Relaxed structures from a DFT study of interstitial O near the interface of amorphous Al2O3 on amorphous InGaZn4O7

They can include metastable forms and reference structures, such as a clean host or a free molecule. Learned potentials proposed many of the starting structures, and made any amorphous part.

A periodic cell (Al52Ga11In11O156Zn44, charge -2), relaxed in r2SCAN:
274
Lattice="11 0 0 0 11 0 0 0 25.5228" pbc="T T T"
Zn 3.566 4.397 0.065
Zn 0.567 1.314 0.224
O 5.537 3.914 0.171
O 8.557 7.712 0.159
Al 10.666 4.564 0.355
Zn 2.197 6.995 0.444
Zn 5.065 8.601 0.375
Ga 6.636 0.455 0.518
Zn 10.494 7.882 0.499
O 7.003 9.688 0.572
In 7.516 5.742 0.69
O 3.195 8.847 0.794
Zn 8.623 2.228 1.447
O 2.975 5.59 1.437
O 5.967 7.167 1.397
O 3.993 1.829 1.641
O 10.425 1.5 1.816
O 6.869 1.303 2.122
O 7.771 3.888 2.073
O 10.843 4.443 2.137
O 0.88 7.566 2.096
In 7.738 8.383 2.114
In 5.704 3.144 2.293
Zn 4.444 6.487 2.408
O 8.558 6.484 2.514
Zn 1.357 5.643 2.622
Zn 2.375 8.89 2.704
O 1.708 10.699 2.805
Zn 10.773 10.816 2.786
O 9.558 9.278 2.917
Ga 3.066 0.945 3.006
Zn 0.351 2.719 3.164
O 4.89 4.834 3.299
In 9 4.757 3.621
Zn 10.576 7.697 3.602
O 3.808 7.881 3.64
O 6.966 9.546 3.624
O 2.2 2.443 3.705
O 4.385 10.953 3.806
Zn 6.308 0.567 3.856
O 5.496 2.449 4.386
O 1.961 5.459 4.449
Zn 5.272 8.938 4.444
Ga 8.662 9.968 4.573
O 10.305 0.11 4.722
O 10.217 3.282 4.684
Zn 5.834 5.738 4.749
In 3.418 3.827 4.751
O 1.005 8.459 4.815
O 10.002 6.268 4.968
Zn 2.602 7.264 5.14
O 7.707 0.41 5.301
O 7.63 4.952 5.258
Zn 0.965 10.364 5.434
O 6.452 7.367 5.505
Zn 4.313 0.553 5.685
Zn 9.457 1.552 5.834
O 8.994 8.61 5.778
In 0.419 4.735 5.851
Ga 8.214 6.802 5.868
O 4.791 4.694 6.033
O 2.471 0.316 6.217
In 6.464 3.222 6.163
O 5.191 9.825 6.17
O 2.163 3.553 6.526
In 10.822 7.945 6.6
O 3.444 7.839 6.784
Zn 6.701 10.895 6.939
Zn 1.509 1.788 7.023
O 5.342 1.503 7.08
O 8.11 2.279 7.127
O 0.94 6.359 7.208
Zn 5.485 8.182 7.188
O 0.842 9.534 7.414
Zn 2.914 9.652 7.398
O 10.697 1.325 7.463
O 8.827 6.819 7.683
O 10.963 4.037 7.786
Zn 4.793 5.111 7.904
O 6.359 4.043 8.195
Zn 2.595 6.819 8.171
Zn 9.577 2.817 8.35
O 6.815 9.628 8.423
Ga 1.77 4.062 8.527
O 5.694 6.777 8.487
Zn 4.094 1.321 8.576
Zn 0.091 10.842 8.622
Zn 6.942 2.32 8.815
Zn 7.372 5.604 8.885
Zn 10.315 5.654 8.91
O 2.376 2.294 8.958
O 3.279 5.086 9.01
O 3.829 10.401 8.954
In 8.405 8.429 9.099
O 8.835 4.441 9.442
O 9.512 10.118 9.625
O 2.448 7.687 9.826
O 5.591 1.443 9.935
O 0.938 5.034 9.963
Zn 5.666 10.249 10.03
O 8.559 2.01 10.061
O 10.349 7.287 10.11
Zn 5.515 7.278 10.347
O 1.15 10.948 10.267
O 7.52 7.07 10.422
Ga 8.547 0.319 10.742
In 2.807 9.569 10.697
Ga 1.073 7.043 10.846
In 2.135 1.696 10.986
Ga 8.467 3.67 11.124
Zn 3.401 5.144 11.099
O 4.76 8.842 11.216
Zn 10.737 9.794 11.268
O 7.132 10.391 11.34
Ga 5.396 2.51 11.401
O 6.64 3.882 11.399
O 3.698 3.228 11.607
Zn 0.441 4.464 11.729
Zn 9.01 6.934 11.678
O 3.441 0.298 11.832
O 9.578 4.991 11.931
O 4.923 6.134 11.903
O 1.15 8.649 11.912
O 9.753 0.259 12.139
O 0.64 2.605 12.127
O 1.781 5.86 12.227
Zn 6.466 5.34 12.749
O 9.376 8.588 12.662
O 8.508 2.615 12.909
Zn 4.72 7.841 12.937
Ga 10.163 1.793 13.017
Zn 7.74 9.579 12.987
O 5.613 1.642 13.143
Al 4.075 0.587 13.419
Zn 0.077 8.566 13.595
O 7.951 6.241 13.681
Zn 4.256 3.323 13.949
Zn 9.635 5.369 13.877
O 3.064 7.596 13.949
Al 2.047 6.138 14.046
Ga 7.107 2.438 14.1
O 6.3 8.351 14.098
O 3.109 1.731 14.239
Zn 1.485 2.778 14.173
O 6.17 4.08 14.319
O 2.722 4.477 14.303
O 0.268 6.75 14.334
O 10.693 3.939 14.437
O 4.216 10.068 14.353
O 0.086 1.342 14.477
O 7.223 10.639 14.601
O 1.239 9.701 14.749
Al 7.518 7.356 14.993
Al 2.859 9.007 14.952
Al 5.774 9.791 15.234
Al 0.359 0.028 15.53
O 7.786 1.904 15.77
O 8.94 7.893 15.907
Al 8.122 0.195 15.975
Al 5.897 4.782 16.035
O 4.361 5.699 16.046
O 9.719 10.462 15.976
O 4.585 3.247 16.142
O 1.893 6.06 16.102
Al 0.264 6.745 16.126
Al 10.797 3.858 16.154
Al 3.005 4.413 16.171
O 1.51 3.277 16.313
O 6.803 6.39 16.265
O 5.332 0.198 16.554
O 3.161 8.526 16.606
O 10.129 5.497 16.672
O 6.272 8.906 16.696
O 0.956 0.524 17.031
O 7.406 4.18 16.957
Al 9.716 9.002 16.975
Al 4.838 1.806 17.108
O 0.331 8.26 17.076
O 9.86 2.914 17.239
Al 3.452 6.487 17.406
Al 1.62 1.996 17.545
Al 7.971 2.571 17.507
Al 8.519 5.426 17.537
O 7.727 10.984 17.722
Al 6.379 7.473 17.798
Al 1.922 8.716 17.847
O 3.292 1.55 17.964
O 3.09 4.709 17.974
Al 6.055 10.255 17.969
O 6.173 2.356 18.205
O 4.97 6.604 18.458
O 7.732 6.614 18.603
O 2.383 7.229 18.627
O 9.49 9.445 18.687
O 2.207 10.074 18.89
O 1.083 2.92 18.954
O 8.791 1.897 19.064
Al 10.185 3.091 19.103
O 9.13 4.58 19.093
O 5.992 8.842 19.09
Al 8.927 0.139 19.233
O 5.087 0.149 19.339
Al 3.327 0.378 19.297
Al 2.504 4.175 19.522
Al 5.729 3.086 19.728
O 3.932 3.07 20.13
O 6.425 4.685 20.057
O 1.112 5.3 20.068
Al 5.167 5.927 20.072
Al 10.004 8.508 20.074
Al 8.159 5.631 20.157
O 0.728 8.426 20.185
O 10.678 0.267 20.286
Al 2.007 6.97 20.338
O 9.347 6.987 20.464
Al 1.178 10.161 20.468
O 3.552 5.557 20.639
Al 5.037 8.63 20.564
O 7.764 10.81 20.563
O 2.454 0.427 20.849
Al 6.112 0.33 20.875
O 10.493 3.049 20.948
O 3.311 8.316 20.982
O 5.913 2.057 21.158
O 5.85 7.143 21.184
Al 0.54 4.379 21.431
Al 10.731 1.451 21.679
O 9.517 9.183 21.651
O 5.297 9.969 21.658
Al 4.27 2.603 21.866
O 2.157 3.773 22.035
O 8.361 5.546 22.021
O 1.822 6.636 22.145
Al 9.034 7.294 22.191
Al 8.411 10.477 22.238
O 0.939 10.075 22.409
O 9.228 1.126 22.538
Al 3.268 5.32 22.512
Al 2.335 0.321 22.649
O 3.964 1.135 22.81
O 4.704 4.068 22.812
Al 2.976 8.047 22.761
O 1.053 1.639 22.933
O 6.836 0.303 22.985
O 10.764 4.815 22.975
O 7.63 7.937 22.992
Al 5.975 7.202 23.077
O 4.211 6.801 23.156
O 10.437 7.487 23.278
O 7.537 3.365 23.388
Al 8.931 4.582 23.351
Al 10.614 9.297 23.416
Al 5.072 10.521 23.39
O 3.27 9.804 23.478
Al 7.885 1.647 23.56
Al 0.82 6.351 23.684
Al 1.636 3.272 23.781
O 8.962 9.934 23.909
Al 6.03 4.21 23.995
O 2.262 5.083 24.087
O 5.749 8.836 24.09
O 6.551 5.864 24.181
O 1.942 7.841 24.243
Al 7.703 8.856 24.564
O 3.042 2.759 24.742
Al 2.12 9.547 25.017
O 5.056 0.374 25.068
O 0.404 3.152 25.121
O 9.057 4.705 25.129
O 0.295 9.506 25.125
O 2.176 0.336 25.336
O 7.994 1.45 25.278
O 0.321 6.133 25.437
Al 3.635 1.342 25.507

A periodic cell (Al52Ga11In11O156Zn44, charge -1, net moment 1 μB), relaxed in r2SCAN:
274
Lattice="11 0 0 0 11 0 0 0 25.5228" pbc="T T T"
O 2.199 0.298 0.049
Al 3.64 1.338 0.117
O 5.479 3.813 0.137
Zn 3.563 4.349 0.077
Zn 0.579 1.323 0.229
O 8.628 7.737 0.23
Al 10.69 4.551 0.296
Zn 2.315 6.938 0.374
Zn 5.108 8.58 0.403
Ga 6.665 0.431 0.455
Zn 10.582 7.892 0.485
O 7.03 9.664 0.595
In 7.615 5.806 0.662
O 3.222 8.806 0.815
Zn 8.639 2.224 1.375
O 6.014 7.168 1.45
O 3.04 5.587 1.47
O 10.426 1.47 1.829
O 3.996 1.888 1.762
O 7.799 3.962 1.803
O 6.876 1.31 2.02
O 10.893 4.401 2.042
O 0.876 7.596 2.098
In 7.784 8.388 2.191
In 5.797 3.188 2.269
Zn 1.31 5.649 2.511
Zn 4.526 6.429 2.475
O 8.548 6.453 2.661
Zn 2.41 8.818 2.711
Zn 10.836 10.848 2.83
O 9.633 9.28 3.021
Zn 0.263 2.802 3.147
O 1.82 10.652 3.118
Ga 3.113 1.037 3.183
O 4.913 4.765 3.439
Zn 10.578 7.604 3.605
In 8.518 4.572 3.73
O 3.892 7.897 3.688
O 7.055 9.634 3.671
O 2.063 2.46 3.787
O 4.626 0.252 3.939
Zn 6.606 0.748 3.873
O 7.038 2.826 4.115
O 1.75 5.515 4.397
Zn 5.329 9.069 4.451
Ga 8.774 10.007 4.641
O 10.093 3.411 4.691
O 10.39 0.172 4.789
In 3.205 3.981 4.786
O 1.081 8.361 4.885
Zn 5.643 5.865 4.989
O 9.896 6.452 5.129
Zn 2.804 7.178 5.234
Zn 1.164 10.324 5.197
O 7.809 0.394 5.462
O 4.527 2.641 5.541
O 7.461 5.214 5.467
O 6.338 7.566 5.644
In 0.22 4.9 5.732
Zn 4.464 0.741 5.842
Zn 9.467 1.621 5.895
O 4.018 5.53 6
Ga 8.117 6.984 5.982
O 8.94 8.755 5.985
In 6.539 3.179 6.105
O 2.54 0.309 6.197
O 5.082 9.901 6.21
In 10.829 8.009 6.587
O 1.679 3.652 6.654
Zn 1.53 1.704 6.933
O 3.3 7.959 6.988
Zn 6.829 10.668 6.962
O 8.289 2.575 7.166
O 5.748 1.296 7.331
Zn 5.322 8.252 7.315
O 0.573 6.221 7.465
O 0.78 9.583 7.481
Zn 2.792 9.767 7.486
O 10.739 1.529 7.581
Zn 4.59 5.211 7.824
O 8.672 6.882 7.811
O 6.114 4.065 8.03
Zn 2.354 6.862 8.241
Zn 9.709 2.916 8.544
Ga 1.918 3.887 8.497
O 6.691 9.472 8.463
Zn 4.272 1.267 8.618
O 5.558 6.765 8.556
Zn 0.012 10.907 8.63
Zn 6.945 2.363 8.719
Zn 7.22 5.622 8.765
O 2.583 2.187 8.87
Zn 10.176 5.771 8.925
O 3.858 10.387 9.006
O 3.079 5.156 9.114
In 8.364 8.477 9.226
O 8.706 4.521 9.348
O 0.339 4.037 9.412
O 9.475 10.183 9.68
O 2.332 7.759 9.897
O 5.691 1.447 10.008
O 8.522 2.082 10.052
Zn 5.66 10.253 10.088
O 1.141 0.009 10.254
O 10.373 7.186 10.259
Zn 5.495 7.295 10.409
O 7.476 7.093 10.498
In 2.816 9.638 10.726
Ga 8.517 0.418 10.807
In 2.137 1.735 10.949
Ga 8.38 3.72 11.081
Ga 1.022 7.294 11.059
Zn 3.431 5.144 11.171
O 4.735 8.861 11.273
O 7.155 10.372 11.335
Ga 5.385 2.528 11.424
O 6.567 3.955 11.354
Zn 0.379 4.42 11.365
Zn 10.757 10.034 11.396
O 3.674 3.225 11.551
O 9.58 4.954 11.841
Zn 8.938 6.956 11.771
O 3.424 0.343 11.861
O 1.659 5.796 12.041
O 4.887 6.154 11.956
O 1.138 8.846 12.049
O 9.732 0.455 12.177
O 0.707 2.684 12.151
O 9.362 8.668 12.665
Zn 6.439 5.348 12.767
O 8.424 2.672 12.876
Zn 4.704 7.854 12.987
Zn 7.702 9.594 13.009
Ga 10.157 2.011 13.117
O 5.602 1.655 13.158
Al 4.087 0.557 13.447
O 7.98 6.242 13.626
Zn 10.978 8.609 13.693
Zn 9.64 5.283 13.791
O 2.972 7.546 13.871
Zn 4.285 3.288 14.044
Al 1.968 6.083 13.998
Ga 7.093 2.454 14.114
Zn 1.556 2.697 14.122
O 6.31 8.325 14.114
O 2.7 4.445 14.216
O 0.184 6.687 14.216
O 3.175 1.681 14.348
O 6.166 4.102 14.329
O 4.202 9.997 14.348
O 0.182 1.254 14.396
O 10.509 3.735 14.387
O 7.187 10.638 14.603
O 1.218 9.632 14.841
Al 2.836 8.925 14.944
Al 7.552 7.327 14.977
Al 5.766 9.764 15.259
Al 0.353 0.015 15.544
O 7.785 1.896 15.755
O 9.032 7.83 15.845
O 9.701 10.428 15.948
Al 8.113 0.187 15.965
O 4.329 5.713 15.999
O 1.786 6.009 15.968
Al 0.157 6.719 16.04
Al 10.744 3.778 16.106
Al 2.934 4.458 16.127
Al 5.875 4.784 16.051
O 4.582 3.266 16.15
O 6.813 6.378 16.244
O 1.477 3.264 16.25
O 5.313 0.163 16.558
O 10.081 5.42 16.579
O 3.173 8.411 16.588
O 6.353 8.904 16.704
O 7.379 4.155 16.974
Al 9.723 8.974 16.965
O 0.889 0.543 17.054
Al 4.823 1.794 17.087
O 0.319 8.19 17.068
O 9.839 2.86 17.236
Al 3.512 6.498 17.411
Al 1.611 2.002 17.517
Al 7.95 2.533 17.519
Al 8.522 5.378 17.527
O 7.729 0.019 17.716
Al 6.414 7.464 17.803
Al 1.911 8.645 17.831
O 3.277 1.534 17.93
O 3.053 4.734 17.917
Al 6.071 10.254 17.985
O 6.156 2.328 18.189
O 5.022 6.551 18.441
O 7.777 6.609 18.575
O 2.42 7.195 18.629
O 9.466 9.426 18.665
O 2.213 10.036 18.826
O 1.087 2.938 18.917
O 8.772 1.901 19.095
Al 10.188 3.07 19.096
O 9.162 4.573 19.077
O 5.976 8.82 19.082
Al 8.929 0.138 19.238
Al 3.326 0.341 19.244
O 5.084 0.132 19.338
Al 2.51 4.18 19.475
Al 5.741 3.086 19.708
O 6.455 4.68 20.04
O 3.942 3.096 20.086
O 1.141 5.287 20.067
Al 8.186 5.618 20.146
Al 5.197 5.922 20.086
O 0.727 8.403 20.132
Al 9.999 8.491 20.054
O 10.672 0.243 20.249
Al 2.028 6.952 20.34
Al 1.178 10.134 20.415
O 9.36 6.97 20.463
O 3.573 5.569 20.635
Al 5.04 8.63 20.577
O 7.747 10.791 20.551
O 2.443 0.41 20.781
Al 6.102 0.336 20.892
O 10.528 3.021 20.936
O 3.308 8.326 20.981
O 5.911 2.068 21.139
O 5.867 7.148 21.195
Al 0.58 4.347 21.418
O 9.505 9.164 21.633
Al 10.748 1.415 21.659
O 5.292 9.963 21.671
Al 4.256 2.623 21.835
O 2.197 3.737 22.036
O 8.357 5.537 22.005
O 1.842 6.63 22.147
Al 9.042 7.283 22.19
Al 8.407 10.463 22.226
O 0.952 10.045 22.346
O 9.234 1.107 22.5
Al 3.294 5.319 22.516
Al 2.358 0.298 22.575
O 3.968 1.132 22.746
O 4.719 4.071 22.801
Al 2.977 8.058 22.76
O 1.078 1.588 22.913
O 10.793 4.823 22.933
O 6.832 0.312 22.967
Al 5.981 7.202 23.106
O 7.654 7.891 23.051
O 4.216 6.815 23.157
Al 8.963 4.567 23.304
O 10.454 7.486 23.271
O 7.554 3.368 23.383
Al 10.634 9.295 23.391
Al 5.062 10.541 23.399
Al 7.899 1.652 23.52
O 3.251 9.839 23.499
Al 0.83 6.343 23.667
Al 1.661 3.222 23.769
O 8.973 9.921 23.892
Al 6.035 4.195 24.009
O 2.293 5.055 24.089
O 5.756 8.849 24.102
O 6.519 5.86 24.232
O 1.961 7.848 24.245
Al 7.743 8.846 24.594
O 3.009 2.69 24.785
O 0.366 3.114 25.041
O 9.112 4.78 25.047
O 5.04 0.386 25.083
O 0.32 9.53 25.09
Al 2.144 9.556 25.054
O 8.046 1.404 25.223
O 0.384 6.129 25.431

A periodic cell (Al52Ga11In11O156Zn44, charge -1, net moment 1 μB), relaxed in r2SCAN:
274
Lattice="11 0 0 0 11 0 0 0 25.5228" pbc="T T T"
Al 3.629 1.332 0.018
Zn 3.564 4.382 0.058
Zn 0.557 1.313 0.195
O 5.526 3.891 0.172
O 8.558 7.715 0.159
Al 10.674 4.561 0.354
Zn 2.211 6.967 0.421
Zn 5.078 8.602 0.381
Ga 6.643 0.463 0.509
Zn 10.503 7.88 0.473
O 7.003 9.694 0.575
In 7.54 5.759 0.683
O 3.202 8.833 0.799
Zn 8.624 2.253 1.432
O 2.982 5.58 1.443
O 5.991 7.166 1.415
O 3.985 1.827 1.673
O 10.43 1.508 1.812
O 6.876 1.321 2.112
O 7.77 3.918 2.071
O 10.856 4.443 2.14
O 0.889 7.564 2.097
In 7.753 8.396 2.11
In 5.703 3.152 2.285
Zn 4.456 6.48 2.395
O 8.637 6.52 2.53
Zn 1.368 5.648 2.624
Zn 2.382 8.871 2.67
Zn 10.75 10.835 2.767
O 9.568 9.291 2.925
Ga 3.069 0.935 3.034
O 1.696 10.665 2.984
Zn 0.358 2.725 3.154
O 4.886 4.834 3.31
In 9.001 4.767 3.623
Zn 10.548 7.664 3.574
O 3.817 7.875 3.636
O 6.977 9.548 3.627
O 2.196 2.432 3.737
Zn 6.322 0.57 3.834
O 4.408 10.944 3.805
O 5.494 2.449 4.388
Zn 5.287 8.933 4.431
O 1.961 5.454 4.472
Ga 8.673 9.971 4.575
O 10.31 0.115 4.737
O 10.214 3.28 4.678
In 3.432 3.82 4.748
Zn 5.823 5.742 4.758
O 0.988 8.395 4.836
O 10.009 6.265 5.009
Zn 2.627 7.264 5.116
O 7.707 0.415 5.294
O 7.627 4.967 5.256
Zn 1.045 10.335 5.252
O 6.432 7.369 5.52
Zn 4.336 0.551 5.678
Zn 9.458 1.563 5.81
In 0.409 4.742 5.834
O 8.98 8.613 5.784
Ga 8.198 6.814 5.888
O 4.793 4.679 6.046
O 2.483 0.281 6.168
In 6.482 3.227 6.151
O 5.166 9.801 6.172
O 2.143 3.535 6.532
In 10.81 7.954 6.603
O 3.391 7.803 6.814
Zn 6.706 10.883 6.913
Zn 1.534 1.724 6.982
O 5.372 1.493 7.072
O 8.131 2.282 7.117
Zn 5.452 8.19 7.203
O 0.83 6.328 7.368
O 0.832 9.542 7.412
Zn 2.873 9.643 7.386
O 10.706 1.375 7.497
O 8.804 6.843 7.704
O 10.926 4.023 7.75
Zn 4.846 5.136 7.911
O 6.416 4.064 8.19
Zn 2.552 6.808 8.224
Zn 9.57 2.812 8.369
O 6.802 9.651 8.412
Ga 1.877 3.95 8.482
O 5.721 6.803 8.49
Zn 4.138 1.254 8.569
Zn 0.098 10.837 8.621
Zn 6.928 2.31 8.796
O 2.438 2.192 8.9
Zn 7.451 5.615 8.866
O 3.845 10.345 8.928
O 3.299 5.09 8.974
Zn 10.487 5.598 8.956
In 8.365 8.457 9.091
O 8.918 4.439 9.439
O 9.536 10.095 9.641
O 5.614 1.419 9.935
O 2.46 7.664 9.895
O 8.561 2.011 10.036
O 1 4.671 9.953
Zn 5.683 10.241 10.042
O 10.445 7.135 10.182
O 1.163 10.959 10.256
O 7.556 7.06 10.414
Zn 5.533 7.262 10.359
Ga 8.564 0.325 10.747
In 2.841 9.593 10.691
In 2.134 1.725 10.969
Ga 1.105 7.155 11.003
Ga 8.469 3.657 11.13
Zn 3.381 5.131 11.068
O 4.782 8.84 11.22
Zn 10.77 9.88 11.326
O 7.167 10.36 11.321
Ga 5.394 2.505 11.392
O 6.641 3.882 11.365
O 3.696 3.222 11.556
Zn 9.018 6.921 11.7
O 3.455 0.318 11.81
Zn 0.434 4.442 11.754
O 9.576 4.966 11.936
O 4.912 6.122 11.888
O 1.18 8.744 11.985
O 9.756 0.312 12.147
O 0.672 2.586 12.183
O 1.762 5.854 12.215
O 9.396 8.604 12.635
Zn 6.453 5.323 12.742
O 8.486 2.607 12.896
Zn 4.72 7.827 12.94
Zn 7.739 9.567 12.991
O 5.617 1.636 13.127
Ga 10.161 1.837 13.072
Al 4.085 0.571 13.407
O 7.948 6.246 13.652
Zn 0.042 8.578 13.653
Zn 9.614 5.346 13.888
O 3.054 7.579 13.935
Zn 4.267 3.304 13.984
Ga 7.1 2.425 14.102
Al 2.043 6.121 14.063
O 6.306 8.345 14.087
Zn 1.505 2.732 14.179
O 3.134 1.706 14.252
O 6.171 4.074 14.314
O 2.712 4.453 14.286
O 0.25 6.729 14.316
O 4.216 10.046 14.339
O 10.633 3.877 14.422
O 0.09 1.315 14.504
O 7.221 10.636 14.592
O 1.236 9.681 14.788
Al 7.516 7.343 14.988
Al 2.86 8.986 14.953
Al 5.775 9.783 15.232
Al 0.352 0.009 15.564
O 7.786 1.894 15.764
O 8.961 7.862 15.882
Al 8.12 0.185 15.973
Al 5.893 4.775 16.037
O 4.348 5.686 16.031
O 9.708 10.433 15.976
O 4.584 3.238 16.137
Al 10.778 3.819 16.141
O 1.876 6.043 16.073
Al 0.243 6.725 16.116
Al 2.99 4.406 16.166
O 6.788 6.382 16.249
O 1.498 3.26 16.3
O 5.328 0.182 16.548
O 3.166 8.49 16.603
O 10.123 5.464 16.653
O 6.301 8.9 16.689
O 7.402 4.169 16.959
Al 9.706 8.974 16.978
O 0.927 0.517 17.067
Al 4.833 1.793 17.103
O 0.323 8.233 17.078
O 9.848 2.891 17.245
Al 3.461 6.479 17.402
Al 7.961 2.551 17.512
Al 8.53 5.396 17.546
Al 1.612 1.99 17.55
O 7.724 10.992 17.721
Al 6.384 7.46 17.791
Al 1.919 8.688 17.844
O 3.286 1.539 17.954
O 3.079 4.702 17.962
Al 6.059 10.245 17.966
O 6.165 2.346 18.2
O 4.979 6.581 18.448
O 7.743 6.603 18.588
O 2.388 7.208 18.626
O 9.475 9.431 18.684
O 2.213 10.051 18.878
O 1.08 2.921 18.953
O 8.779 1.892 19.08
Al 10.181 3.077 19.109
O 9.139 4.572 19.101
O 5.981 8.828 19.081
Al 8.925 0.133 19.235
O 5.086 0.139 19.331
Al 3.326 0.36 19.28
Al 2.502 4.171 19.514
Al 5.73 3.082 19.723
O 3.933 3.072 20.124
O 6.429 4.68 20.056
O 1.114 5.292 20.072
Al 5.168 5.921 20.072
Al 9.998 8.499 20.073
Al 8.158 5.624 20.159
O 0.723 8.413 20.172
O 10.674 0.254 20.279
Al 2.006 6.96 20.338
O 9.336 6.983 20.468
Al 1.176 10.148 20.45
O 3.553 5.554 20.64
Al 5.034 8.626 20.565
O 7.758 10.797 20.563
O 2.447 0.423 20.826
Al 6.106 0.325 20.865
O 10.499 3.033 20.954
O 3.307 8.315 20.984
O 5.913 2.052 21.153
O 5.848 7.139 21.184
Al 0.543 4.366 21.431
Al 10.734 1.433 21.679
O 9.518 9.177 21.654
O 5.293 9.967 21.66
Al 4.27 2.601 21.86
O 2.159 3.76 22.042
O 8.358 5.539 22.027
O 1.823 6.631 22.148
Al 9.029 7.286 22.194
Al 8.405 10.47 22.237
O 0.944 10.062 22.39
O 9.228 1.116 22.535
Al 3.27 5.316 22.512
Al 2.342 0.309 22.618
O 3.963 1.129 22.796
O 4.704 4.062 22.816
Al 2.973 8.047 22.76
O 1.057 1.614 22.944
O 6.834 0.299 22.995
O 10.767 4.811 22.974
O 7.626 7.931 22.996
Al 5.971 7.197 23.079
O 4.208 6.801 23.159
Al 8.937 4.573 23.349
O 10.434 7.481 23.283
O 7.539 3.362 23.394
Al 10.613 9.294 23.4
Al 5.07 10.53 23.39
O 3.26 9.815 23.489
Al 7.888 1.644 23.556
Al 0.816 6.344 23.677
Al 1.64 3.259 23.78
O 8.961 9.93 23.908
Al 6.031 4.204 24
O 2.268 5.075 24.093
O 5.746 8.838 24.094
O 6.543 5.862 24.196
O 1.942 7.84 24.245
Al 7.699 8.859 24.559
O 3.029 2.734 24.755
Al 2.121 9.544 25.022
O 5.052 0.38 25.077
O 0.397 3.148 25.113
O 9.063 4.704 25.131
O 0.295 9.51 25.114
O 8.009 1.45 25.276
O 2.177 0.313 25.443
O 0.327 6.13 25.436
